Relaxed structures from a DFT study of interstitial Cl in amorphous InGaZnO4 of low density (5.24 g/cm³)

They can include metastable forms and reference structures, such as a clean host or a free molecule. Learned potentials proposed many of the starting structures, and made any amorphous part.

A periodic cell (ClGa24In24O96Zn24, charge -1), relaxed in r2SCAN:
169
Lattice="13.4327 0 0 0 13.4327 0 0 0 13.4327" pbc="T T T"
O 3.78 6.296 0.101
O 2.953 0.283 0.156
O 1.698 2.838 0.361
Zn 7.186 12.472 0.42
Ga 3.393 2.039 0.61
Zn 7.372 3.839 0.565
In 5.723 7.057 0.654
O 13.128 5.106 0.934
In 9.567 6.433 0.91
In 1.487 9.941 0.856
O 9.969 8.446 0.972
O 12.8 9.575 0.999
Ga 8.471 9.456 1.249
O 3.257 10.688 1.534
In 4.197 12.639 1.451
Ga 0.976 3.974 1.63
In 13.02 7.245 1.611
O 7.228 8.138 1.667
O 8.358 5.125 1.752
Zn 2.958 6.619 1.81
O 4.259 1.39 2.08
O 6.494 13.143 2.134
O 7.014 2.834 2.2
O 1.517 7.893 2.173
Zn 11.67 4.255 2.523
O 2.237 4.926 2.532
O 11.188 6.154 2.462
Ga 5.987 1.473 2.688
O 13.188 3.071 2.688
O 4.702 7.378 2.676
O 8.45 10.573 2.687
Ga 12.507 10.121 2.751
O 5.616 10.346 2.872
O 0.841 10.641 3.05
Ga 6.114 8.595 3.053
O 10.194 3.319 3.233
Ga 3.827 10.527 3.284
O 12.396 8.338 3.421
In 8.171 4.029 3.492
O 3.504 12.383 3.517
O 11.27 11.127 3.573
In 6.974 11.766 3.629
Zn 1.399 8.844 3.853
O 0.1 0.184 3.996
Ga 10.956 7.27 3.967
O 9.297 8.008 4.011
Zn 1.495 12.248 4.042
Ga 0.102 2.021 4.175
Zn 2.202 4.515 4.385
In 9.605 10.101 4.382
O 5.924 1.14 4.49
O 3.36 9.256 4.502
Zn 11.929 12.687 4.556
Ga 10.334 2.244 4.692
O 1.715 2.672 4.725
O 7.048 5.263 4.689
O 6.339 8.219 4.82
O 10.356 0.399 4.945
Zn 7.872 6.991 5.003
In 4.424 7.41 5.006
Zn 4.395 13.281 5.02
O 8.533 2.64 5.126
O 8.398 11.625 5.225
O 12.087 2.572 5.31
O 4.055 5.38 5.339
O 5.684 11.854 5.337
O 11.397 6.77 5.682
O 0.971 8.781 5.671
Ga 7.043 1.814 5.781
O 1.184 5.537 5.765
O 2.11 11.682 5.821
In 13.365 7.13 6.108
Zn 5.963 4.86 6.205
O 10.35 9.582 6.256
O 12.346 11.89 6.34
Zn 2.049 1.9 6.441
Ga 7.071 11.995 6.488
Ga 9.563 0.206 6.583
O 3.705 0.722 6.559
In 2.663 9.769 6.591
O 7.707 0.366 6.754
O 5.996 2.931 6.806
O 8.5 6.797 6.775
Zn 10.117 7.764 6.949
In 2.83 5.306 7.036
O 3.616 7.842 6.973
O 0.532 0.97 7.142
Ga 11.068 10.942 7.201
In 0.722 12.277 7.214
O 10.151 1.813 7.434
In 12.348 2.237 7.363
O 3.061 3.297 7.419
Ga 4.495 2.171 7.54
O 10.021 12.351 7.831
O 5.843 5.66 8.023
O 1.13 10.166 8.121
O 7.089 11.307 8.118
O 12.963 7.548 8.178
O 3.907 10.961 8.191
Zn 3.596 12.939 8.189
O 12.873 3.932 8.503
In 7.498 7.047 8.529
O 2.183 6.034 8.809
O 11.562 10.06 8.75
O 9.489 8.025 8.938
Ga 13.204 9.224 8.91
O 4.353 1.125 9.034
Ga 9.181 2.151 8.977
In 4.214 7.395 8.998
O 6.028 8.402 8.997
Zn 5.652 10.298 8.973
O 1.759 12.665 9.005
In 0.025 5.821 9.199
Zn 8.374 12.148 9.174
Zn 6.652 4.288 9.278
O 12.212 1.525 9.397
O 7.493 2.54 9.48
Zn 10.959 13.372 9.632
Zn 0.38 0.408 9.766
In 2.442 10.679 9.805
O 9.101 0.427 9.869
O 8.27 5.515 9.927
Ga 10.167 9.476 9.87
Ga 11.936 3.353 10.067
O 10.127 3.158 10.189
O 12.467 12.405 10.151
O 11.67 5.457 10.302
O 3.344 8.889 10.293
O 5.151 3.966 10.402
O 9.236 10.941 10.432
Zn 2.479 5.188 10.572
In 9.969 6.676 10.624
O 0.315 9.561 10.663
O 6.069 11.056 10.745
In 4.314 2.15 10.823
O 2.427 3.314 10.937
O 3.964 6.451 10.931
O 0.774 6.072 11.181
O 10.988 8.49 11.158
O 3.265 12.073 11.227
O 5.69 0.627 11.423
In 7.678 1.261 11.353
Zn 8.89 4.197 11.356
O 1.086 0.857 11.531
Ga 5.077 12.332 11.586
O 12.877 3.381 11.707
In 12.704 11.144 11.7
Zn 0.575 7.934 11.792
Cl 7.942 7.894 11.882
Ga 1.102 2.636 11.994
Ga 3.594 8.011 12.01
In 4.765 4.869 12.232
Zn 6.415 9.814 12.158
Ga 9.262 11.478 12.206
In 12.408 5.377 12.35
Ga 1.992 12.893 12.303
O 8.059 2.926 12.469
O 10.159 5.523 12.532
O 8.456 13.1 12.558
O 10.941 10.984 12.742
O 2.043 8.553 12.835
O 5.119 8.623 12.837
O 4.479 2.868 12.878
O 0.903 11.552 12.895
O 12.525 7.376 13.03
Zn 11.271 8.989 13.066
O 6.477 5.37 13.211
O 7.979 10.582 13.294
O 5.406 11.939 13.35

A periodic cell (ClGa24In24O96Zn24, charge -1), relaxed in HSE06:
169
Lattice="13.4327 0 0 0 13.4327 0 0 0 13.4327" pbc="T T T"
O 3.76 6.298 0.083
O 2.915 0.28 0.194
O 1.709 2.844 0.359
Zn 7.187 12.463 0.43
Ga 3.396 2.03 0.607
Zn 7.381 3.83 0.562
In 5.696 7.06 0.655
O 13.124 5.098 0.917
In 9.591 6.412 0.904
In 1.487 9.941 0.854
O 9.943 8.42 0.961
O 12.806 9.586 0.98
Ga 8.45 9.432 1.243
O 3.242 10.696 1.547
In 4.175 12.643 1.461
Ga 0.963 3.965 1.616
In 13.024 7.232 1.605
O 8.407 5.094 1.739
O 7.202 8.128 1.667
Zn 2.953 6.609 1.813
O 4.289 1.376 2.058
O 7.022 2.824 2.201
O 1.502 7.88 2.17
O 6.53 13.132 2.16
Zn 11.654 4.234 2.505
O 2.208 4.922 2.531
O 11.203 6.144 2.464
Ga 6.008 1.456 2.686
O 13.183 3.063 2.677
O 4.686 7.369 2.664
Ga 12.504 10.118 2.727
O 8.452 10.544 2.681
O 5.609 10.328 2.886
Ga 6.087 8.573 3.049
O 0.833 10.634 3.04
O 10.189 3.289 3.218
Ga 3.826 10.528 3.29
O 12.393 8.337 3.389
In 8.179 4.012 3.478
O 3.503 12.381 3.521
O 11.27 11.112 3.561
In 6.984 11.73 3.621
Zn 1.389 8.85 3.846
O 0.085 0.177 3.975
Ga 10.973 7.265 3.963
O 9.32 8.003 4.025
Zn 1.487 12.243 4.029
Ga 0.083 2.007 4.162
Zn 2.121 4.517 4.376
In 9.614 10.089 4.371
O 5.918 1.171 4.488
O 3.352 9.259 4.504
Zn 11.919 12.672 4.552
Ga 10.332 2.233 4.683
O 1.689 2.666 4.711
O 7.092 5.239 4.691
O 6.327 8.198 4.81
O 10.359 0.397 4.958
Zn 7.874 6.985 5.003
Zn 4.424 13.292 5.009
O 8.543 2.635 5.122
In 4.416 7.448 5.061
O 8.395 11.588 5.206
O 12.079 2.568 5.306
O 5.71 11.869 5.324
O 4.079 5.434 5.393
O 11.419 6.782 5.679
O 0.98 8.753 5.67
Ga 7.052 1.815 5.773
O 1.185 5.542 5.778
O 2.078 11.669 5.819
In 13.369 7.129 6.133
Zn 5.983 4.86 6.206
O 10.356 9.595 6.249
O 12.349 11.885 6.347
Zn 2.054 1.886 6.416
Ga 7.095 11.994 6.472
Ga 9.58 0.228 6.601
O 3.707 0.715 6.552
In 2.632 9.779 6.596
O 7.726 0.363 6.728
O 6 2.918 6.8
O 8.489 6.829 6.782
Zn 10.109 7.779 6.939
In 2.826 5.277 7.036
O 3.626 7.913 7.006
O 0.515 0.976 7.098
Ga 11.068 10.944 7.204
In 0.716 12.296 7.205
In 12.357 2.253 7.356
O 3.062 3.284 7.392
O 10.163 1.823 7.452
Ga 4.497 2.165 7.52
O 10.029 12.357 7.827
O 5.886 5.655 8.028
O 1.132 10.172 8.142
O 7.093 11.333 8.11
O 12.985 7.557 8.191
O 3.907 10.982 8.199
Zn 3.591 12.958 8.199
O 12.865 3.949 8.493
In 7.501 7.046 8.536
O 2.174 6.025 8.785
O 11.555 10.058 8.753
O 9.486 8.025 8.947
Ga 13.203 9.238 8.927
O 4.343 1.153 9.029
Ga 9.193 2.158 8.993
In 4.205 7.435 9.011
O 6.03 8.401 8.999
Zn 5.669 10.311 8.961
O 1.742 12.672 8.99
In 0.02 5.828 9.2
Zn 8.404 12.143 9.166
Zn 6.669 4.299 9.3
O 12.236 1.536 9.383
O 7.512 2.547 9.497
Zn 10.971 13.406 9.658
Zn 0.379 0.401 9.797
In 2.464 10.699 9.793
O 9.107 0.435 9.877
O 8.293 5.522 9.937
Ga 10.165 9.47 9.877
Ga 11.955 3.357 10.062
O 10.154 3.152 10.195
O 12.455 12.425 10.207
O 11.675 5.463 10.301
O 3.317 8.899 10.302
O 5.169 3.98 10.429
O 9.226 10.928 10.44
Zn 2.474 5.205 10.559
In 9.974 6.673 10.617
O 0.272 9.568 10.684
In 4.333 2.169 10.812
O 6.037 11.048 10.757
O 2.442 3.328 10.938
O 3.959 6.461 10.92
O 0.766 6.087 11.166
O 10.96 8.476 11.168
O 3.256 12.092 11.229
O 5.696 0.629 11.39
In 7.68 1.257 11.358
Zn 8.93 4.184 11.368
O 1.102 0.869 11.543
Ga 5.073 12.339 11.593
O 12.901 3.396 11.693
In 12.702 11.153 11.732
Zn 0.567 7.945 11.801
Cl 7.925 7.861 11.891
Ga 1.121 2.648 11.991
Ga 3.583 8.008 12.014
Zn 6.43 9.773 12.122
In 4.752 4.871 12.243
Ga 9.253 11.47 12.211
In 12.416 5.383 12.338
Ga 1.987 12.899 12.318
O 8.069 2.915 12.465
O 10.177 5.521 12.527
O 8.45 13.091 12.556
O 10.932 10.975 12.736
O 2.039 8.562 12.839
O 5.114 8.613 12.829
O 4.46 2.863 12.865
O 0.902 11.558 12.905
O 12.522 7.368 13.041
Zn 11.254 8.978 13.072
O 6.433 5.358 13.261
O 7.972 10.568 13.291
O 5.389 12 13.365
